Relaxed structures: P4/mmm FePt(101) on P63/mmc Mg(0001)

2 cells of FePt(101) on 3 of Mg(0001), with [11-1] along [1-100]; the film is strained by +2.4% and −0.2% in the plane and −1.2% along its normal. The learned potential PET-MAD placed the film on the substrate, for up to three pairs of terminations. DFT then relaxed up to 6 Å on each side of the interface, with the rest of the substrate held and the rest of the film rigid, and the same atoms of each slab alone.

The interface (12 Fe, 15 Mg and 12 Pt atoms), relaxed in r2SCAN+rVV10:
39
Lattice="0 5.4417 0 -4.7126 -2.7208 0 0 0 38.4" pbc="T T F"
Mg -3.142 -1.814 7.411
Mg -1.571 0.907 7.411
Mg 0 3.628 7.411
Mg -4.711 -0.908 10.027
Mg -3.14 1.813 10.027
Mg -1.57 4.534 10.027
Mg -3.142 -1.814 12.624
Mg -1.571 0.907 12.624
Mg 0 3.628 12.624
Mg -4.702 -0.893 15.177
Mg -1.564 -0.902 15.187
Mg -3.149 1.829 15.199
Mg -1.52 0.966 17.738
Mg -3.122 -1.769 17.805
Mg -0.007 3.568 17.823
Pt -2.192 -0.086 19.977
Fe -4.57 -1.21 20.073
Fe -1.964 2.721 20.075
Pt -4.335 1.65 20.198
Pt -3.025 -1.546 22.218
Fe -0.737 -0.114 22.315
Fe -2.937 1.152 22.309
Pt -0.616 2.628 22.269
Fe -3.794 -0.181 24.443
Pt -3.803 2.552 24.438
Fe -1.461 3.912 24.445
Pt -1.439 1.205 24.455
Fe -4.593 -1.54 26.619
Pt -2.237 -0.18 26.619
Pt -4.593 1.181 26.619
Fe -2.237 2.541 26.619
Pt -3.064 -1.612 28.79
Fe -0.708 -0.251 28.79
Fe -3.064 1.109 28.79
Pt -0.708 2.47 28.79
Fe -3.891 -0.323 30.962
Pt -1.534 1.037 30.962
Pt -3.891 2.398 30.962
Fe -1.534 3.758 30.962

The strained slab of P4/mmm FePt(101) alone (12 Fe and 12 Pt atoms), relaxed in r2SCAN+rVV10:
24
Lattice="0 5.4417 0 -4.7126 -2.7208 0 0 0 24" pbc="T T F"
Fe -4.232 -0.84 6.489
Fe -1.81 3.203 6.489
Pt -1.843 0.501 6.663
Pt -4.163 1.925 6.663
Pt -2.84 -1.226 8.67
Pt -0.481 2.86 8.665
Fe -0.488 0.127 8.838
Fe -2.845 1.487 8.838
Fe -3.622 0.143 10.888
Pt -1.253 1.524 10.928
Pt -3.609 2.884 10.928
Fe -1.263 4.223 10.888
Fe -4.417 -1.236 13.086
Pt -2.061 0.124 13.086
Pt -4.417 1.485 13.086
Fe -2.061 2.845 13.086
Pt -2.888 -1.308 15.257
Fe -0.531 0.053 15.257
Fe -2.888 1.413 15.257
Pt -0.531 2.773 15.257
Fe -3.714 -0.019 17.429
Pt -1.358 1.341 17.429
Pt -3.714 2.702 17.429
Fe -1.358 4.062 17.429
